Relaxed structures from a DFT study of interstitial H near the interface of amorphous SiO2 on amorphous InGaZnO4

They can include metastable forms and reference structures, such as a clean host or a free molecule. Learned potentials proposed many of the starting structures, and made any amorphous part.

A periodic cell (Ga40HIn40O300Si70Zn40, net moment 1 μB), relaxed in HSE06:
491
Lattice="11 11 0 -11 11 0 0 0 26.3236" pbc="T T T"
O -6.23 10.324 -0.002
O 4.77 10.324 -0.001
Si -1.687 10.082 0.089
Si 9.313 10.083 0.089
O -3.377 9.969 0.173
O 7.623 9.969 0.174
O -1.247 11.555 0.401
O 9.754 11.555 0.402
O -4.284 12.901 0.411
O 6.717 12.901 0.411
O 1.556 7.499 0.523
O 1.556 18.498 0.523
Zn -2.155 2.157 0.587
Zn 0.434 5.81 0.592
Zn -2.156 13.157 0.588
O -6.352 14.765 0.559
O 4.649 14.765 0.558
Zn 0.434 16.81 0.593
O 2.172 2.508 0.721
Ga -4.724 11.16 0.717
Ga 6.276 11.161 0.717
O 2.173 13.509 0.722
O -8.847 10.463 0.814
O 2.152 10.463 0.814
In -5.607 5.803 0.916
In 5.393 5.803 0.916
O -1.473 6.056 0.989
O -1.473 17.056 0.992
O -4.353 7.459 1.112
O 6.648 7.459 1.112
O -1.004 9.05 1.165
O -1.004 20.05 1.164
In -2.384 7.608 1.871
Ga 0.93 8.72 1.922
In -2.384 18.609 1.871
Ga 0.93 19.72 1.922
Zn 2.995 3.879 1.98
Zn 2.995 14.879 1.981
O -1.95 3.226 2.178
O 1.046 4.735 2.192
In -9.091 12.012 2.197
In 1.908 12.012 2.197
O -1.951 14.226 2.179
O 1.046 15.735 2.192
O -4.956 10.779 2.476
O 6.044 10.779 2.476
O 4.318 5.41 2.675
Zn -6.388 9.388 2.743
Zn 4.612 9.388 2.742
O 4.318 16.409 2.675
O -8.282 8.467 2.848
O 2.718 8.468 2.848
Ga -0.313 3.608 2.865
Ga -0.313 14.608 2.865
O -0.028 7.486 3.091
O -10.252 10.256 3.118
O 0.748 10.256 3.118
O -0.027 18.486 3.091
O -5.012 13.836 3.194
O 5.988 13.836 3.194
O 0.436 2.003 3.304
O 0.435 13.003 3.304
O -7.492 10.94 3.356
O 3.508 10.94 3.356
O -7.881 13.534 3.441
O 3.118 13.535 3.441
Zn -3.147 13.496 3.466
Zn 7.853 13.496 3.464
O -2.838 8.555 3.65
O 8.162 8.555 3.65
Zn 3.66 6.993 3.758
Ga -5.454 15.507 3.8
Ga 5.546 15.507 3.8
Zn 3.659 17.993 3.758
O -3.991 5.608 3.926
Zn 0.799 5.904 3.905
Zn -3.591 10.305 3.853
Zn 7.409 10.305 3.853
O -3.991 16.608 3.927
Zn 0.799 16.904 3.905
In -5.967 12.201 4.021
In 5.032 12.201 4.021
Ga -8.767 9.856 4.165
Ga 2.233 9.856 4.165
O -2.451 11.845 4.24
O 8.549 11.845 4.24
O -5.863 8.212 4.277
O 5.137 8.213 4.277
O -0.645 4.522 4.499
O -0.645 15.523 4.499
In -0.368 0.622 4.649
In -0.368 11.622 4.649
In -1.051 8.167 4.774
In -1.051 19.167 4.775
O 2.414 6.136 4.943
Zn -4.161 7.397 4.854
Zn 6.839 7.398 4.854
O 2.414 17.136 4.944
Ga -8.448 13.202 5.173
Ga 2.552 13.202 5.174
O -4.837 10.889 5.269
O 6.163 10.889 5.269
In -2.591 4.945 5.376
O -9.27 11.559 5.396
O 1.73 11.559 5.396
In -2.591 15.945 5.376
O -6.246 15.576 5.461
O 4.754 15.576 5.462
O -3.707 14.171 5.596
O 7.293 14.171 5.596
O -8.379 9.015 5.716
O 2.621 9.015 5.715
O -0.46 9.844 5.715
O -0.459 20.844 5.715
O -2.413 6.957 5.821
O -2.413 17.958 5.821
O -6.753 12.877 5.904
O 4.247 12.877 5.904
Zn -5.94 9.316 5.985
Zn 5.059 9.316 5.985
O 0.184 7.02 6.106
O 0.184 18.02 6.107
O -0.897 1.864 6.305
O 1.862 3.56 6.255
Zn -0.133 3.658 6.334
Ga 3.144 4.977 6.293
O -0.896 12.865 6.305
O 1.862 14.56 6.256
Zn -0.133 14.658 6.334
Ga 3.144 15.977 6.294
In -3.074 12.26 6.359
In 7.926 12.26 6.359
Ga 1.887 7.529 6.525
Ga 1.887 18.529 6.525
Ga -5.357 14.529 6.746
Ga 5.643 14.529 6.747
O -4.768 7.956 6.972
O 6.232 7.956 6.971
O -1.555 4.792 7.284
In -9.006 10.488 7.256
In 1.994 10.488 7.256
O -1.555 15.793 7.285
O 2.988 6.379 7.454
Ga -0.988 6.629 7.51
O -2.828 10.522 7.455
O 8.173 10.522 7.454
O 2.988 17.379 7.455
Ga -0.988 17.629 7.511
Zn -0.963 9.831 7.594
O -6.756 10.155 7.567
O 4.243 10.155 7.567
Ga -6.504 11.976 7.647
Ga 4.496 11.976 7.647
O -4.878 12.842 7.605
O 6.122 12.842 7.605
Zn -0.962 20.831 7.594
O -4.416 4.914 7.685
O -4.416 15.914 7.685
Ga -3.473 8.859 7.898
Ga 7.527 8.859 7.897
O -7.014 14.89 7.902
O 3.986 14.89 7.902
O 1.585 8.624 8.187
O -8.265 12.263 8.172
O 2.735 12.263 8.173
O 1.585 19.624 8.188
Zn -0.645 1.659 8.338
O -1.784 8.13 8.256
Zn -0.644 12.659 8.338
O -1.784 19.13 8.256
Zn -5.297 6.632 8.399
Zn 5.702 6.632 8.398
O -10.691 10.984 8.448
O 0.309 10.984 8.448
O -2.521 13.233 8.444
O 8.479 13.233 8.444
Ga 2.387 3.02 8.461
Ga 2.387 14.02 8.462
Ga -3.039 4.033 8.602
Ga -3.039 15.033 8.603
O 0.554 3.259 8.739
O 0.554 14.259 8.741
O 0.361 6.165 8.788
O 0.361 17.166 8.789
In 2.291 6.971 9.406
Ga -4.202 12.492 9.4
Ga 6.797 12.492 9.4
In 2.291 17.972 9.407
O -6.648 7.643 9.505
O 4.352 7.642 9.505
O -4.155 9.13 9.603
O 6.845 9.131 9.602
Ga -0.219 4.682 9.662
In -6.253 9.624 9.712
In 4.746 9.623 9.712
O -5.98 11.719 9.675
O 5.02 11.718 9.676
Ga -0.219 15.682 9.663
Zn -6.18 15.087 9.825
Zn 4.821 15.088 9.826
O -2.052 4.888 9.928
O -4.384 14.31 9.93
O 6.616 14.31 9.93
O -2.052 15.888 9.928
Zn 0.917 9.644 9.991
Zn 0.917 20.644 9.991
O -7.888 14.016 10.254
O 3.112 14.017 10.254
O -4.699 6.142 10.435
O -4.698 17.143 10.435
O 3.497 5.559 10.571
O 3.497 16.559 10.571
O -8.144 10.124 10.748
O 2.855 10.124 10.747
O -3.341 11.729 10.83
O 7.659 11.729 10.829
In -2.659 9.704 10.902
In 8.341 9.704 10.9
O -0.698 10.35 10.857
O 10.302 10.349 10.858
In -7.844 12.12 11.01
In 3.156 12.12 11.009
O 1.389 7.993 11.098
O 1.389 18.994 11.099
Ga -3.062 5.835 11.22
Ga -3.062 16.835 11.22
O 0.535 4.967 11.326
Ga -6.215 6.734 11.319
Ga 4.785 6.734 11.319
O 0.534 15.967 11.327
O -1.225 2.499 11.447
O -1.225 13.5 11.447
Zn 2.37 4.284 11.527
Zn 2.37 15.284 11.528
O -2.01 7.261 11.68
O -2.009 18.261 11.68
In -3.253 13.653 11.812
In 7.747 13.654 11.811
Ga -0.407 0.89 11.862
Ga -0.407 11.891 11.862
O 1.291 1.579 12
O 1.291 12.579 11.999
O -6.249 8.483 12.068
O 4.751 8.483 12.066
In 0.135 6.901 12.353
O -5.267 13.496 12.357
O 5.733 13.496 12.356
In 0.135 17.901 12.354
Zn -0.427 3.832 12.624
O -3.391 4.627 12.574
Zn -0.43 14.834 12.624
O -3.391 15.627 12.574
In -8.299 8.908 12.733
In 2.701 8.908 12.732
O -3.426 9.483 12.812
O 7.574 9.484 12.81
O 4.578 5.706 13.075
O -7.377 12.135 13.075
O 3.623 12.136 13.074
O 4.579 16.707 13.075
O 2.202 6.853 13.387
O -1.061 11.034 13.425
O 9.939 11.034 13.426
O 2.203 17.854 13.388
O 2.47 4.167 13.459
Zn -2.485 7.899 13.53
Ga -5.24 9.194 13.531
Ga 5.76 9.194 13.529
Si -5.867 12.539 13.548
Si 5.133 12.539 13.547
O 2.471 15.168 13.459
Zn -2.485 18.899 13.53
O -0.745 5.489 13.66
O -0.592 8.376 13.704
O -5.06 11.131 13.673
O 5.94 11.13 13.673
O -0.747 16.491 13.662
O -0.593 19.376 13.706
O -9.623 10.116 13.764
O 1.377 10.116 13.762
Zn -3.081 11.195 13.763
Zn 7.919 11.195 13.76
Si 3.131 5.618 13.897
In -5.025 15.226 13.892
In 5.975 15.225 13.892
Si 3.132 16.619 13.898
In 1.924 2.061 14.003
O -2.757 13.091 14.01
In 1.924 13.063 14.002
O 8.244 13.091 14.009
O -0.125 2.679 14.154
Si -0.155 9.864 14.155
O -0.126 13.68 14.153
Si -0.156 20.864 14.157
O -4.322 7.776 14.417
O 6.679 7.774 14.413
O -6.905 9.218 14.521
O 4.095 9.218 14.518
O -5.863 13.545 14.782
O 5.137 13.545 14.782
Si -1.518 2.538 14.979
Si -1.517 13.539 14.979
Si -1.229 5.443 15.199
Si -1.23 16.444 15.201
O -2.33 6.634 15.42
O -2.331 17.635 15.425
O -1.895 4.015 15.54
O -4.633 5.314 15.518
O 3.429 5.635 15.485
O -1.896 15.015 15.541
O -4.635 16.314 15.518
O 3.431 16.637 15.486
Si -3.975 6.734 15.627
Si -3.977 17.735 15.626
O -0.631 10.012 15.714
O -0.632 21.012 15.716
O -8.878 12.996 15.973
O 2.123 13.003 15.972
O 0.045 5.679 16.145
Si -6.927 9.69 16.086
Si 4.071 9.69 16.082
O 0.045 16.678 16.146
O -1.265 1.536 16.216
O -1.263 12.536 16.215
O -5.608 10.599 16.29
O 5.392 10.594 16.29
O -8.239 10.507 16.519
O 2.76 10.512 16.511
O -3.095 10.774 16.481
O 7.904 10.771 16.485
Si -1.487 11 16.658
Si 9.512 11 16.66
Si 3.602 5.118 17.014
O 6.667 7.4 17.05
Si 3.605 16.119 17.014
O -4.324 7.394 17.054
O -6.753 8.454 17.095
O 4.235 8.453 17.091
Si -8.517 11.991 17.145
Si 2.483 11.995 17.141
O -6.601 14.739 17.075
O 4.402 14.74 17.074
Si -4.481 11.19 17.256
Si 6.518 11.189 17.256
O -4.682 12.786 17.413
O 6.318 12.785 17.41
O 2.105 4.962 17.633
Si 0.587 5.511 17.641
O 2.108 15.961 17.632
Si 0.59 16.511 17.641
Si -5.717 7.496 17.874
Si 5.274 7.498 17.87
Si -6.035 13.526 17.947
Si 4.966 13.526 17.945
O 4.467 6.112 17.96
O -7.205 12.415 18.013
O 3.795 12.416 18.011
O 4.47 17.113 17.961
O -1.063 10.755 18.186
O 9.937 10.756 18.188
O -9.719 11.917 18.222
O 1.282 11.917 18.217
O 0.56 6.997 18.29
O 0.568 17.997 18.288
O -0.392 4.542 18.495
O -0.389 15.542 18.498
O -4.526 10.535 18.734
O 6.469 10.537 18.736
Si -0.065 0.702 19.05
Si -0.064 11.701 19.047
O -0.902 2.064 19.285
O -5.25 8.078 19.321
O 5.738 8.081 19.317
O -0.9 13.063 19.282
O -5.651 14.088 19.423
O 5.35 14.087 19.422
O 2.593 8.112 19.604
H -2.441 17.992 19.595
O 2.601 19.11 19.604
Si 1.152 7.382 19.725
Si 1.16 18.381 19.725
Si -0.648 3.573 19.761
Si -0.648 14.571 19.761
Si -5.127 9.601 19.897
Si 5.866 9.603 19.897
O -6.652 9.957 20.325
O 4.341 9.959 20.328
O 3.122 4 20.46
O 0.166 8.394 20.507
O -10.716 11.028 20.465
O 0.287 11.027 20.462
O 3.12 14.991 20.458
O 0.175 19.395 20.506
O 1.352 6.029 20.57
O 1.357 17.027 20.568
O 0.656 3.522 20.7
O -1.886 4.099 20.685
O 0.653 14.521 20.703
Si -6.297 14.841 20.676
Si 4.702 14.839 20.675
O -1.888 15.091 20.685
O 5.262 5.352 20.871
Si -7.665 8.826 20.861
Si 3.33 8.824 20.862
O 5.255 16.352 20.869
Si 1.776 4.578 21.104
Si 1.777 15.576 21.103
O -4.272 9.774 21.246
O 6.723 9.771 21.246
Si 0.614 9.721 21.334
Si 0.618 20.722 21.334
O -6.946 7.659 21.741
O 4.05 7.656 21.737
O -8.811 9.584 21.71
O 2.183 9.578 21.713
O -6.027 13.998 22.026
O 4.974 14 22.026
Si -5.988 6.403 22.069
Si 5.011 6.403 22.07
Si -2.175 3.963 22.269
Si -2.178 14.959 22.27
O -4.523 6.951 22.419
O 6.473 6.957 22.425
O -3.454 14.021 22.535
O 7.547 14.027 22.533
O 1.915 4.734 22.698
O -0.168 9.813 22.721
O 1.918 15.734 22.697
O -0.163 20.806 22.723
O -2.101 8.036 22.834
Si -4.238 10.359 22.771
Si 6.764 10.359 22.769
O -2.099 19.033 22.835
O -4.918 11.822 22.876
O 6.088 11.825 22.871
O -0.844 3.428 23.007
O -2.459 5.41 22.992
Si -4.883 13.419 22.997
Si 6.119 13.421 22.996
O -0.845 14.428 23.009
O -2.465 16.407 22.989
O -2.659 10.601 23.082
O 8.345 10.599 23.074
Si -3.144 6.876 23.208
Si -3.144 17.874 23.208
O 4.365 5.57 23.329
O 4.368 16.572 23.33
Si -1.565 9.468 23.402
Si 9.437 9.466 23.4
O -4.89 9.354 23.828
O 6.113 9.359 23.831
Si 2.918 5.072 23.899
Si 2.92 16.072 23.899
O -5.215 13.879 24.518
O 5.788 13.878 24.518
Si -0.436 3.46 24.577
Si -0.437 14.461 24.578
O 2.365 6.356 24.733
O 2.366 17.356 24.732
O 0.732 2.378 24.831
O 2.965 3.709 24.787
O -3.416 6.914 24.815
O 0.733 13.38 24.832
O 2.966 14.709 24.787
O -3.414 17.913 24.815
O -1.315 9.412 24.986
O -1.317 20.413 24.985
O -8.17 9.096 25.076
O 2.83 9.097 25.076
O -8.022 11.935 25.102
O 2.978 11.936 25.102
O -0.114 4.951 25.171
O -0.116 15.952 25.171
O -1.867 3.193 25.328
O -1.866 14.194 25.33
Si 2.244 2.38 25.427
Si 2.245 13.38 25.427
In -2.303 5.277 25.64
In -4.811 8.452 25.623
In 6.191 8.452 25.622
In -2.303 16.277 25.643
Si 2.753 7.59 25.711
Si 2.752 18.59 25.711
Si -7.835 10.494 25.877
Si 3.165 10.495 25.878
Si -5.05 14.217 26.088
Si 5.951 14.217 26.088
O -6.695 7.291 26.187
O 4.305 7.291 26.187
O -4.127 4.558 26.311
O -4.128 15.557 26.312

A periodic cell (Ga40HIn40O300Si70Zn40, charge -1), relaxed in HSE06:
491
Lattice="11 11 0 -11 11 0 0 0 26.3236" pbc="T T T"
O -4.197 15.531 0
O -4.146 4.524 0.124
O -3.435 9.936 0.125
Si -1.739 10.055 0.061
Si 9.262 10.061 0.073
O -6.319 10.302 0.057
O 4.677 10.306 0.069
O 7.57 9.944 0.156
O -1.32 11.536 0.355
O 9.689 11.54 0.372
O -4.353 12.873 0.399
O 6.651 12.871 0.394
O 1.545 7.458 0.521
Zn 0.417 5.793 0.61
Zn -2.222 13.131 0.611
Zn 8.792 13.142 0.581
O -6.419 14.743 0.583
O 4.585 14.763 0.563
Zn 0.396 16.793 0.596
O 1.52 18.473 0.562
O 2.106 2.456 0.741
Ga -4.775 11.127 0.702
Ga 6.221 11.132 0.714
O 2.119 13.464 0.724
O -8.949 10.403 0.828
O 2.046 10.397 0.817
In 5.352 5.782 0.939
In -5.635 5.795 0.962
O -1.481 6.037 1.042
O -1.505 17.029 1.031
O -4.34 7.428 1.08
O 6.628 7.427 1.122
O -1.038 9.047 1.143
O -1.046 20.043 1.153
In -2.383 7.609 1.892
Ga 0.952 8.733 1.905
In -2.4 18.599 1.897
Ga 0.923 19.734 1.919
Zn 2.969 3.85 1.985
Zn 2.966 14.854 1.981
O -1.963 3.205 2.168
O 1.041 4.716 2.192
In -9.119 11.984 2.22
In 1.886 11.984 2.211
O -1.974 14.209 2.186
O 1.03 15.716 2.18
O -4.951 10.763 2.47
O 6.043 10.765 2.481
O 4.302 5.4 2.696
Zn -6.392 9.38 2.73
O 4.302 16.393 2.701
O -8.284 8.463 2.848
O 2.723 8.46 2.849
Zn 4.615 9.375 2.753
Ga -0.329 3.597 2.864
Ga -0.329 14.593 2.862
O -0.019 7.495 3.083
O 0.741 10.245 3.136
O -0.04 18.49 3.086
O 0.733 21.245 3.142
O -5.018 13.834 3.191
O 5.98 13.823 3.184
O 0.416 1.994 3.312
O -7.499 10.933 3.33
O 3.497 10.931 3.34
O 0.411 12.985 3.299
O -7.894 13.52 3.445
O 3.103 13.52 3.444
Zn -3.153 13.502 3.508
Zn 7.849 13.497 3.485
O -2.833 8.564 3.653
O 8.157 8.56 3.661
Zn 3.658 6.989 3.779
Ga -5.45 15.505 3.805
Ga 5.549 15.492 3.808
Zn 3.654 17.992 3.767
O -3.991 5.6 3.917
Zn 0.8 5.902 3.899
Zn -3.591 10.311 3.86
Zn 7.407 10.307 3.865
O -3.989 16.612 3.919
Zn 0.789 16.904 3.898
In -5.975 12.195 4.01
In 5.027 12.188 4.019
Ga 2.233 9.846 4.177
Ga -8.763 9.85 4.168
O -5.855 8.199 4.255
O 5.138 8.202 4.289
O -2.446 11.842 4.262
O 8.552 11.841 4.252
O -0.652 4.528 4.486
O -0.643 15.516 4.491
In -0.363 0.615 4.667
In -0.362 11.614 4.668
Zn -4.157 7.394 4.846
In -1.042 8.16 4.779
In -1.048 19.173 4.78
Zn 6.84 7.397 4.874
O 2.41 17.117 4.933
O 2.409 6.129 4.951
Ga -8.439 13.2 5.186
Ga 2.564 13.194 5.189
O -4.853 10.88 5.256
O 6.148 10.876 5.264
In -2.595 4.951 5.39
O -9.25 11.548 5.39
O 1.745 11.55 5.402
In -2.581 15.955 5.371
O -6.232 15.586 5.468
O 4.765 15.565 5.468
O -3.683 14.177 5.575
O 7.304 14.164 5.573
O -8.339 9.003 5.703
O 2.634 9.005 5.722
O -0.431 9.829 5.718
O -0.433 20.836 5.723
O -2.42 6.965 5.806
O -2.407 17.959 5.811
O -6.738 12.881 5.894
O 4.263 12.874 5.909
Zn -5.939 9.306 5.966
Zn 5.072 9.308 6.004
O 0.189 7.013 6.117
O 0.198 18.009 6.089
O -0.872 1.873 6.302
O 1.871 3.563 6.255
Zn -0.119 3.669 6.322
Ga 3.155 4.979 6.305
O -0.875 12.869 6.314
O 1.869 14.556 6.257
Zn -0.12 14.665 6.335
Ga 3.151 15.967 6.289
In -3.047 12.275 6.376
In 7.953 12.268 6.367
Ga 1.89 7.527 6.541
Ga 1.899 18.526 6.512
Ga 5.648 14.51 6.751
Ga -5.336 14.551 6.754
O -4.756 7.956 6.96
O 6.256 7.963 6.987
O -1.531 4.794 7.272
In -8.97 10.484 7.254
In 2.026 10.481 7.271
O -1.538 15.795 7.276
O -2.792 10.513 7.428
O 8.193 10.518 7.434
O 3.025 17.384 7.429
O 2.995 6.381 7.465
Ga -0.951 6.611 7.543
O -6.731 10.166 7.548
Ga -0.953 17.624 7.514
Zn -0.925 9.82 7.599
O 4.258 10.146 7.585
Ga -6.472 11.99 7.64
O 6.15 12.827 7.602
O -4.847 12.865 7.587
Zn -0.939 20.835 7.605
O -4.385 4.897 7.663
Ga 4.523 11.965 7.667
O -4.383 15.933 7.673
Ga -3.444 8.851 7.869
Ga 7.553 8.867 7.92
O -6.994 14.9 7.898
O 4.003 14.883 7.906
O -1.76 8.121 8.249
O 1.59 8.62 8.197
O -8.236 12.272 8.152
O 2.76 12.265 8.174
O -1.752 19.128 8.232
O 1.605 19.613 8.154
Zn -0.61 1.661 8.339
Zn -0.615 12.664 8.347
Zn -5.271 6.608 8.376
Zn 5.75 6.654 8.434
O -10.654 10.991 8.426
O 0.336 10.987 8.447
O -2.497 13.246 8.448
O 8.512 13.224 8.427
Ga 2.415 3.021 8.472
Ga 2.408 14.017 8.482
Ga -3.025 4.016 8.615
Ga -3.008 15.059 8.601
O 0.586 3.253 8.754
O 0.395 6.147 8.809
O 0.577 14.256 8.763
O 0.407 17.133 8.757
In 2.318 6.976 9.428
Ga 6.858 12.446 9.4
Ga -4.182 12.52 9.406
In 2.328 17.961 9.379
O -6.603 7.635 9.481
O 4.369 7.651 9.525
O 6.891 9.12 9.627
O -4.114 9.158 9.573
O -5.93 11.734 9.647
Ga -0.188 4.663 9.693
In -6.209 9.629 9.658
O 5.051 11.717 9.675
Ga -0.197 15.687 9.686
In 4.806 9.622 9.758
Zn 4.856 15.049 9.843
Zn -6.164 15.098 9.844
O -2.021 4.899 9.902
O -4.363 14.341 9.912
O 6.651 14.278 9.913
O -2.03 15.904 9.935
Zn 0.954 9.657 10.017
Zn 0.947 20.648 9.979
O -7.843 14.016 10.25
O 3.135 14.019 10.268
O -4.645 6.124 10.411
O -4.649 17.193 10.445
O 3.537 5.559 10.597
O -8.078 10.135 10.642
O 3.542 16.552 10.55
O 2.894 10.132 10.772
O -0.67 10.397 10.841
O 10.349 10.373 10.824
O 7.712 11.657 10.809
O -3.3 11.788 10.847
In -2.63 9.761 10.862
In 8.436 9.546 10.991
In -7.842 12.117 11.023
In 3.218 12.128 11.034
O 1.423 18.985 11.031
O 1.415 8.005 11.111
Ga -3.02 5.807 11.223
Ga -2.986 16.969 11.219
Ga -6.157 6.718 11.285
Ga 4.823 6.751 11.339
O 0.549 16.019 11.342
O -1.204 2.526 11.407
O 0.56 4.968 11.354
O -1.174 13.567 11.443
O -1.879 18.4 11.445
Zn 2.391 4.267 11.536
Zn 2.379 15.318 11.516
O -1.974 7.235 11.686
Ga -0.352 0.923 11.807
Ga -0.38 11.944 11.847
In 7.76 13.561 11.824
In -3.204 13.761 11.773
O 1.317 1.725 11.958
O -6.159 8.476 12.021
O 1.33 12.593 11.991
O 4.803 8.502 12.092
O 5.721 13.484 12.313
In 0.067 18.012 12.317
In 0.169 6.903 12.373
O -5.208 13.591 12.355
Zn -0.449 3.827 12.639
O -3.367 4.582 12.551
In -8.194 8.824 12.591
O -3.33 15.729 12.556
Zn -0.414 14.919 12.655
In 2.757 8.95 12.767
O -3.393 9.511 12.765
O 7.66 9.404 12.889
O 4.62 5.754 13.105
O 3.657 12.116 13.1
O -7.34 12.26 13.062
O 4.606 16.725 13.065
O -9.44 10.212 13.321
O 2.224 17.864 13.305
O 2.24 6.901 13.412
O -1.033 11.072 13.402
O 10.13 11.113 13.409
O 2.502 15.188 13.449
O 2.501 4.222 13.473
Zn -2.458 7.921 13.501
Ga -5.189 9.229 13.502
Si 5.184 12.53 13.538
Si -5.818 12.615 13.53
Ga 5.841 9.218 13.553
O -5.04 11.182 13.601
Zn -3.062 11.256 13.645
O -0.757 5.495 13.664
O -0.576 8.404 13.69
O 6.022 11.146 13.66
O -0.771 16.591 13.673
O 1.397 10.141 13.772
O -0.431 19.483 13.763
Si 3.169 5.664 13.919
Zn 8.053 11.113 13.919
O 8.25 13.064 13.927
In 6.007 15.231 13.872
In -4.951 15.288 13.894
Si 3.144 16.653 13.864
In 1.932 2.142 13.985
O -2.735 13.134 13.964
In 1.948 13.088 13.973
Si 0.145 20.988 14.049
Si -0.142 9.894 14.138
O -0.135 2.707 14.212
O -0.116 13.731 14.153
Zn -2.316 19.416 14.314
O -4.251 7.834 14.417
O -6.833 9.219 14.484
O 4.157 9.327 14.529
O 6.649 7.9 14.645
O -5.777 13.592 14.787
O 5.185 13.557 14.759
Si -1.568 2.509 14.961
Si -1.516 13.569 14.96
Si -1.256 5.408 15.198
Si -1.26 16.486 15.205
O -1.97 3.993 15.506
O -4.671 5.375 15.48
O 3.446 5.683 15.512
O -2.32 6.62 15.463
O 8.756 10.036 15.484
O -1.929 15.048 15.505
O 3.353 16.758 15.464
O -2.34 17.685 15.536
H 0.336 21.209 15.483
Si -3.963 6.766 15.624
O -4.625 16.346 15.553
O -0.633 10.043 15.692
Si -4.008 17.773 15.747
O 2.088 13.068 15.939
Si -6.879 9.745 16.024
O -8.853 13.075 15.956
O 0.033 5.579 16.137
Si 4.17 9.775 16.096
O -5.58 10.676 16.244
O 9.5 12.457 16.174
O -1.291 12.557 16.199
O 0.004 16.668 16.176
O -8.202 10.576 16.393
O 5.532 10.615 16.389
O 2.872 10.624 16.519
O -3.101 10.772 16.508
Si -1.5 11.014 16.641
Si 9.126 10.972 16.731
Si 3.603 5.158 17.04
O 4.323 14.861 16.995
Si 3.528 16.236 16.985
O -4.34 7.422 17.052
O 4.246 8.495 17.066
O -6.738 8.556 17.093
Si -8.447 12.038 17.083
Si 2.448 12.077 17.118
O -6.535 14.815 17.096
O 6.657 7.333 17.228
Si -4.477 11.23 17.26
O -4.606 12.838 17.426
O 6.145 12.943 17.444
O 2.106 4.928 17.628
Si 0.566 5.402 17.633
Si 6.287 11.352 17.613
O 7.835 11.013 17.678
O 2.061 16.029 17.654
Si 0.515 16.483 17.678
O 10.3 10.565 17.772
Si -5.735 7.556 17.86
Si 5.218 7.556 17.939
O -7.111 12.433 17.921
Si -5.975 13.572 17.927
O 4.403 17.206 17.941
O 4.381 6.183 18.031
Si 4.825 13.701 17.957
O 1.198 11.925 18.119
O 3.639 12.617 18.075
O -1.092 10.718 18.167
O -9.556 11.947 18.247
O 0.452 6.872 18.312
O 0.414 17.945 18.372
O -0.363 4.366 18.459
O -0.419 15.441 18.507
O -4.604 10.578 18.743
Si 0.019 0.551 18.837
O 5.699 10.861 19.031
Si -0.071 11.633 19.025
O -0.881 1.873 19.126
O -5.29 8.114 19.323
O 5.579 8.222 19.38
O -0.927 12.965 19.355
O -5.666 14.084 19.441
O 5.252 14.27 19.409
O 2.47 19.114 19.626
Si -0.625 3.355 19.69
O 2.41 7.963 19.75
Si 0.95 7.252 19.782
Si -0.716 14.493 19.783
Si 1.065 18.321 19.784
Si -5.225 9.639 19.894
Si 5.521 9.687 20.091
O -6.768 9.97 20.287
O -10.783 10.842 20.264
O 3.086 4.082 20.412
O 0.407 10.884 20.363
O -0.069 8.286 20.5
O -1.877 3.858 20.609
O 1.083 5.892 20.636
O 3.02 14.876 20.594
O 1.354 16.962 20.583
O 0.075 19.256 20.645
O 0.669 3.324 20.666
O 4.039 9.826 20.713
Si -6.35 14.824 20.678
Si 4.615 14.896 20.72
O -1.991 15.003 20.665
O 0.546 14.486 20.773
O 5.29 5.291 20.948
Si -7.781 8.857 20.862
O 5.06 16.443 20.865
Si 1.692 4.478 21.102
Si 3.085 8.604 21.081
Si 1.682 15.518 21.179
Si 0.428 9.6 21.324
O -4.415 9.801 21.279
O 6.537 9.842 21.328
Si 0.506 20.675 21.309
O -8.926 9.605 21.72
O -7.053 7.729 21.78
O 3.858 7.426 21.873
O 1.884 9.246 21.942
O -6.167 13.946 22.023
O 5.015 14.066 22.038
Si -6.125 6.453 22.1
Si -2.185 3.899 22.193
Si 4.959 6.292 22.167
Si -2.296 14.917 22.251
O -4.647 6.947 22.46
O 6.362 6.983 22.514
O -3.584 13.991 22.532
O -0.468 9.934 22.591
O 7.57 13.947 22.553
O 1.903 4.627 22.692
O -2.524 5.402 22.732
O -0.319 20.904 22.656
O -2.242 8.034 22.818
Si -4.44 10.335 22.822
O 1.773 15.719 22.772
O -2.192 19.042 22.821
Si 6.618 10.386 22.859
O -5.104 11.801 22.927
O -2.565 16.396 22.9
O -0.856 3.462 23.001
O 5.97 11.861 23.007
Si -5.018 13.399 23.01
Si 6.11 13.457 23.037
O -0.975 14.393 23.021
Si -3.216 6.8 23.144
O 8.203 10.594 23.149
O -2.889 10.574 23.228
Si -3.203 17.856 23.205
O 4.236 16.584 23.337
O 4.367 5.414 23.416
Si -1.744 9.466 23.404
Si 9.332 9.48 23.392
O -5.12 9.312 23.85
Si 2.874 4.983 23.918
O 5.96 9.376 23.905
Si 2.825 16.032 23.939
O -5.318 13.875 24.53
O 5.791 13.998 24.533
Si -0.499 3.457 24.58
Si -0.528 14.44 24.579
O 2.333 6.301 24.714
O 2.882 3.639 24.826
O -3.446 6.783 24.764
O 0.653 13.368 24.834
O 2.914 14.643 24.782
O 2.292 17.287 24.822
O -3.421 17.879 24.822
O 0.639 2.346 24.858
O -1.361 9.369 24.961
O -1.358 20.393 24.967
O -8.226 9.043 25.098
O 2.79 9.049 25.079
O -8.124 11.872 25.119
O 2.881 11.877 25.113
O -0.171 4.937 25.195
O -0.202 15.934 25.169
O -1.941 3.191 25.312
Si 2.167 13.332 25.43
O -1.946 14.176 25.355
Si 2.151 2.317 25.451
In -4.837 8.386 25.604
In 6.162 8.402 25.64
In -2.347 5.251 25.726
Si 2.725 7.535 25.695
In -2.359 16.253 25.7
Si 2.713 18.547 25.752
Si -7.912 10.442 25.904
Si 3.09 10.443 25.897
Si -5.126 14.193 26.1
Si 5.908 14.22 26.127
O 4.279 7.242 26.169
O -6.728 7.257 26.209
